Relaxed structures from a DFT study of these cases:
- Ge on Si's site in Mo3Si (Pm-3n)
- Ge on Mo's site in Mo3Si (Pm-3n)

They can include metastable forms and reference structures, such as a clean host or a free molecule. Learned potentials proposed many of the starting structures, and made any amorphous part.

A periodic cell (GeMo162Si53), relaxed in r2SCAN:
216
Lattice="14.6531 0 0 0 14.6531 0 0 0 14.6531" pbc="T T T"
Ge 0 0 0
Si 4.888 0 0
Si 9.765 0 0
Mo 3.666 2.446 0
Mo 6.106 2.443 0
Mo 8.547 2.443 0
Mo 10.987 2.446 0
Mo 1.226 2.461 0
Mo 13.427 2.461 0
Si 0 4.888 0
Si 4.885 4.886 0
Si 9.768 4.886 0
Mo 1.222 7.327 0
Mo 3.664 7.327 0
Mo 6.106 7.327 0
Mo 8.547 7.327 0
Mo 10.989 7.327 0
Mo 13.431 7.327 0
Si 0 9.765 0
Si 4.885 9.767 0
Si 9.768 9.767 0
Mo 1.226 12.192 0
Mo 3.666 12.207 0
Mo 6.106 12.21 0
Mo 8.547 12.21 0
Mo 10.987 12.207 0
Mo 13.427 12.192 0
Mo 2.461 0 1.226
Mo 7.327 0 1.222
Mo 12.192 0 1.226
Mo 2.443 4.886 1.222
Mo 7.327 4.885 1.221
Mo 12.21 4.886 1.222
Mo 2.443 9.767 1.222
Mo 7.327 9.768 1.221
Mo 12.21 9.767 1.222
Mo 4.886 1.222 2.443
Mo 9.767 1.222 2.443
Si 2.443 2.443 2.443
Si 7.327 2.443 2.443
Si 12.21 2.443 2.443
Mo 0 3.666 2.446
Mo 4.885 3.664 2.443
Mo 9.768 3.664 2.443
Mo 0 6.106 2.443
Mo 4.885 6.106 2.443
Mo 9.768 6.106 2.443
Si 2.443 7.327 2.443
Si 7.327 7.327 2.442
Si 12.21 7.327 2.443
Mo 0 8.547 2.443
Mo 4.885 8.547 2.443
Mo 9.768 8.547 2.443
Mo 0 10.987 2.446
Mo 4.885 10.989 2.443
Mo 9.768 10.989 2.443
Si 2.443 12.21 2.443
Si 7.327 12.21 2.443
Si 12.21 12.21 2.443
Mo 4.886 13.431 2.443
Mo 9.767 13.431 2.443
Mo 0 1.226 2.461
Mo 0 13.427 2.461
Mo 2.446 0 3.666
Mo 7.327 0 3.664
Mo 12.207 0 3.666
Mo 2.443 4.885 3.664
Mo 7.327 4.885 3.663
Mo 12.21 4.885 3.664
Mo 2.443 9.768 3.664
Mo 7.327 9.768 3.663
Mo 12.21 9.768 3.664
Si 0 0 4.888
Si 4.886 0 4.885
Si 9.767 0 4.885
Mo 1.222 2.443 4.886
Mo 3.664 2.443 4.885
Mo 6.106 2.443 4.885
Mo 8.547 2.443 4.885
Mo 10.989 2.443 4.885
Mo 13.431 2.443 4.886
Si 0 4.885 4.886
Si 4.885 4.885 4.885
Si 9.768 4.885 4.885
Mo 1.221 7.327 4.885
Mo 3.663 7.327 4.885
Mo 6.106 7.327 4.885
Mo 8.547 7.327 4.885
Mo 10.99 7.327 4.885
Mo 13.432 7.327 4.885
Si 0 9.768 4.886
Si 4.885 9.768 4.885
Si 9.768 9.768 4.885
Mo 1.222 12.21 4.886
Mo 3.664 12.21 4.885
Mo 6.106 12.21 4.885
Mo 8.547 12.21 4.885
Mo 10.989 12.21 4.885
Mo 13.431 12.21 4.886
Mo 2.443 0 6.106
Mo 7.327 0 6.106
Mo 12.21 0 6.106
Mo 2.443 4.885 6.106
Mo 7.327 4.885 6.106
Mo 12.21 4.885 6.106
Mo 2.443 9.768 6.106
Mo 7.327 9.768 6.106
Mo 12.21 9.768 6.106
Mo 0 1.222 7.327
Mo 4.885 1.221 7.327
Mo 9.768 1.221 7.327
Si 2.443 2.443 7.327
Si 7.327 2.442 7.327
Si 12.21 2.443 7.327
Mo 0 3.664 7.327
Mo 4.885 3.663 7.327
Mo 9.768 3.663 7.327
Mo 0 6.106 7.327
Mo 4.885 6.106 7.327
Mo 9.768 6.106 7.327
Si 2.442 7.327 7.327
Si 7.327 7.327 7.327
Si 12.211 7.327 7.327
Mo 0 8.547 7.327
Mo 4.885 8.547 7.327
Mo 9.768 8.547 7.327
Mo 0 10.989 7.327
Mo 4.885 10.99 7.327
Mo 9.768 10.99 7.327
Si 2.443 12.21 7.327
Si 7.327 12.211 7.327
Si 12.21 12.21 7.327
Mo 0 13.431 7.327
Mo 4.885 13.432 7.327
Mo 9.768 13.432 7.327
Mo 2.443 0 8.547
Mo 7.327 0 8.547
Mo 12.21 0 8.547
Mo 2.443 4.885 8.547
Mo 7.327 4.885 8.547
Mo 12.21 4.885 8.547
Mo 2.443 9.768 8.547
Mo 7.327 9.768 8.547
Mo 12.21 9.768 8.547
Si 0 0 9.765
Si 4.886 0 9.768
Si 9.767 0 9.768
Mo 1.222 2.443 9.767
Mo 3.664 2.443 9.768
Mo 6.106 2.443 9.768
Mo 8.547 2.443 9.768
Mo 10.989 2.443 9.768
Mo 13.431 2.443 9.767
Si 0 4.885 9.767
Si 4.885 4.885 9.768
Si 9.768 4.885 9.768
Mo 1.221 7.327 9.768
Mo 3.663 7.327 9.768
Mo 6.106 7.327 9.768
Mo 8.547 7.327 9.768
Mo 10.99 7.327 9.768
Mo 13.432 7.327 9.768
Si 0 9.768 9.767
Si 4.885 9.768 9.768
Si 9.768 9.768 9.768
Mo 1.222 12.21 9.767
Mo 3.664 12.21 9.768
Mo 6.106 12.21 9.768
Mo 8.547 12.21 9.768
Mo 10.989 12.21 9.768
Mo 13.431 12.21 9.767
Mo 2.446 0 10.987
Mo 7.327 0 10.989
Mo 12.207 0 10.987
Mo 2.443 4.885 10.989
Mo 7.327 4.885 10.99
Mo 12.21 4.885 10.989
Mo 2.443 9.768 10.989
Mo 7.327 9.768 10.99
Mo 12.21 9.768 10.989
Mo 0 1.226 12.192
Mo 4.886 1.222 12.21
Mo 9.767 1.222 12.21
Si 2.443 2.443 12.21
Si 7.327 2.443 12.21
Si 12.21 2.443 12.21
Mo 0 3.666 12.207
Mo 4.885 3.664 12.21
Mo 9.768 3.664 12.21
Mo 0 6.106 12.21
Mo 4.885 6.106 12.21
Mo 9.768 6.106 12.21
Si 2.443 7.327 12.21
Si 7.327 7.327 12.211
Si 12.21 7.327 12.21
Mo 0 8.547 12.21
Mo 4.885 8.547 12.21
Mo 9.768 8.547 12.21
Mo 0 10.987 12.207
Mo 4.885 10.989 12.21
Mo 9.768 10.989 12.21
Si 2.443 12.21 12.21
Si 7.327 12.21 12.21
Si 12.21 12.21 12.21
Mo 0 13.427 12.192
Mo 4.886 13.431 12.21
Mo 9.767 13.431 12.21
Mo 2.461 0 13.427
Mo 7.327 0 13.431
Mo 12.192 0 13.427
Mo 2.443 4.886 13.431
Mo 7.327 4.885 13.432
Mo 12.21 4.886 13.431
Mo 2.443 9.767 13.431
Mo 7.327 9.768 13.432
Mo 12.21 9.767 13.431

A periodic cell (GeMo161Si54), relaxed in r2SCAN:
216
Lattice="14.6531 0 0 0 14.6531 0 0 0 14.6531" pbc="T T T"
Si 0.013 0 0.016
Si 4.871 0 0.016
Mo 1.215 2.443 0.004
Mo 3.669 2.443 0.004
Mo 8.548 2.441 0
Mo 10.99 2.441 0
Si 0 4.884 -0.001
Si 4.885 4.884 -0.001
Si 9.769 4.884 0
Mo 1.221 7.327 -0.001
Mo 3.663 7.327 -0.001
Mo 6.105 7.327 0.001
Mo 8.548 7.327 -0.001
Mo 10.99 7.327 -0.001
Mo 13.432 7.327 0.001
Si 0 9.769 -0.001
Si 4.885 9.769 -0.001
Si 9.769 9.769 0
Mo 1.215 12.21 0.004
Mo 3.669 12.21 0.004
Mo 8.548 12.212 0
Mo 10.99 12.212 0
Mo 7.337 0 1.216
Mo 12.201 0 1.216
Mo 2.442 4.888 1.219
Mo 7.326 4.884 1.221
Mo 12.211 4.884 1.221
Mo 2.442 9.765 1.219
Mo 7.326 9.769 1.221
Mo 12.211 9.769 1.221
Mo 2.442 0 1.263
Mo 4.901 1.23 2.442
Mo 9.769 1.221 2.442
Mo 14.636 1.23 2.442
Si 7.326 2.444 2.442
Si 12.211 2.444 2.442
Si 2.442 2.46 2.432
Mo 4.89 3.673 2.444
Mo 9.769 3.664 2.442
Mo 14.648 3.673 2.444
Mo 0 6.108 2.441
Mo 4.884 6.108 2.441
Mo 9.769 6.106 2.442
Si 2.442 7.327 2.441
Si 7.327 7.327 2.442
Si 12.21 7.327 2.442
Mo 0 8.545 2.441
Mo 4.884 8.545 2.441
Mo 9.769 8.547 2.442
Mo 4.89 10.98 2.444
Mo 9.769 10.99 2.442
Mo 14.648 10.98 2.444
Si 2.442 12.193 2.432
Si 7.326 12.209 2.442
Si 12.211 12.209 2.442
Mo 4.901 13.423 2.442
Mo 9.769 13.432 2.442
Mo 14.636 13.423 2.442
Ge 2.442 0 3.663
Mo 7.332 0 3.657
Mo 12.206 0 3.657
Mo 2.442 4.89 3.67
Mo 7.328 4.886 3.663
Mo 12.209 4.886 3.663
Mo 2.442 9.763 3.67
Mo 7.328 9.767 3.663
Mo 12.209 9.767 3.663
Si 4.902 0 4.895
Si 9.769 0 4.885
Si 14.635 0 4.895
Mo 6.115 2.448 4.883
Mo 8.551 2.442 4.885
Mo 10.987 2.442 4.885
Mo 13.422 2.448 4.883
Mo 1.212 2.459 4.885
Mo 3.672 2.459 4.885
Si 4.886 4.884 4.884
Si 9.769 4.885 4.884
Si 14.651 4.884 4.884
Mo 1.221 7.327 4.884
Mo 3.663 7.327 4.884
Mo 6.106 7.327 4.885
Mo 8.548 7.327 4.885
Mo 10.989 7.327 4.885
Mo 13.432 7.327 4.885
Si 4.886 9.769 4.884
Si 9.769 9.768 4.884
Si 14.651 9.769 4.884
Mo 1.212 12.194 4.885
Mo 3.672 12.194 4.885
Mo 6.115 12.206 4.883
Mo 8.551 12.211 4.885
Mo 10.987 12.211 4.885
Mo 13.422 12.206 4.883
Mo 2.442 0 6.063
Mo 7.331 0 6.108
Mo 12.207 0 6.108
Mo 2.442 4.895 6.11
Mo 7.327 4.884 6.106
Mo 12.211 4.884 6.106
Mo 2.442 9.758 6.11
Mo 7.327 9.769 6.106
Mo 12.211 9.769 6.106
Mo -0.001 1.227 7.323
Mo 4.886 1.227 7.323
Mo 9.769 1.221 7.328
Si 2.442 2.429 7.31
Si 7.326 2.443 7.328
Si 12.211 2.443 7.328
Mo 0 3.666 7.329
Mo 4.884 3.666 7.329
Mo 9.769 3.663 7.326
Mo 0.001 6.105 7.326
Mo 4.883 6.105 7.326
Mo 9.769 6.106 7.327
Si 2.442 7.327 7.331
Si 7.326 7.327 7.326
Si 12.212 7.327 7.326
Mo 0.001 8.548 7.326
Mo 4.883 8.548 7.326
Mo 9.769 8.547 7.327
Mo 0 10.987 7.329
Mo 4.884 10.987 7.329
Mo 9.769 10.99 7.326
Si 2.442 12.224 7.31
Si 7.326 12.21 7.328
Si 12.211 12.21 7.328
Mo -0.001 13.426 7.323
Mo 4.886 13.426 7.323
Mo 9.769 13.432 7.328
Mo 2.442 0 8.536
Mo 7.329 0 8.549
Mo 12.208 0 8.549
Mo 2.442 4.88 8.55
Mo 7.328 4.885 8.548
Mo 12.21 4.885 8.548
Mo 2.442 9.773 8.55
Mo 7.328 9.768 8.548
Mo 12.21 9.768 8.548
Si 0.007 0 9.766
Si 4.878 0 9.766
Si 9.769 0 9.77
Mo 1.222 2.441 9.765
Mo 3.662 2.441 9.765
Mo 6.104 2.441 9.769
Mo 8.547 2.442 9.768
Mo 10.99 2.442 9.768
Mo 13.433 2.441 9.769
Si -0.001 4.884 9.77
Si 4.885 4.884 9.77
Si 9.769 4.883 9.769
Mo 1.221 7.327 9.77
Mo 3.664 7.327 9.77
Mo 6.105 7.327 9.768
Mo 8.548 7.327 9.769
Mo 10.989 7.327 9.769
Mo 13.432 7.327 9.768
Si -0.001 9.769 9.77
Si 4.885 9.769 9.77
Si 9.769 9.77 9.769
Mo 1.222 12.212 9.765
Mo 3.662 12.212 9.765
Mo 6.104 12.213 9.769
Mo 8.547 12.211 9.768
Mo 10.99 12.211 9.768
Mo 13.433 12.213 9.769
Mo 2.442 0 10.99
Mo 7.326 0 10.99
Mo 12.211 0 10.99
Mo 2.442 4.884 10.989
Mo 7.327 4.885 10.99
Mo 12.21 4.885 10.99
Mo 2.442 9.769 10.989
Mo 7.327 9.768 10.99
Mo 12.21 9.768 10.99
Mo 0.001 1.22 12.214
Mo 4.884 1.22 12.214
Mo 9.769 1.222 12.209
Si 2.442 2.436 12.214
Si 7.326 2.443 12.21
Si 12.211 2.443 12.21
Mo 0.002 3.662 12.211
Mo 4.883 3.662 12.211
Mo 9.769 3.663 12.212
Mo 0 6.105 12.211
Mo 4.884 6.105 12.211
Mo 9.769 6.106 12.21
Si 2.442 7.327 12.21
Si 7.326 7.327 12.21
Si 12.212 7.327 12.21
Mo 0 8.548 12.211
Mo 4.884 8.548 12.211
Mo 9.769 8.547 12.21
Mo 0.002 10.991 12.211
Mo 4.883 10.991 12.211
Mo 9.769 10.99 12.212
Si 2.442 12.218 12.214
Si 7.326 12.21 12.21
Si 12.211 12.21 12.21
Mo 0.001 13.433 12.214
Mo 4.884 13.433 12.214
Mo 9.769 13.432 12.209
Mo 2.442 0 13.443
Mo 7.322 0 13.43
Mo 12.215 0 13.43
Mo 2.442 4.887 13.431
Mo 7.328 4.885 13.432
Mo 12.21 4.885 13.432
Mo 2.442 9.766 13.431
Mo 7.328 9.768 13.432
Mo 12.21 9.768 13.432
Si 9.769 0 14.648
Mo 6.108 2.442 14.65
Mo 13.429 2.442 14.65
Mo 6.108 12.211 14.65
Mo 13.429 12.211 14.65
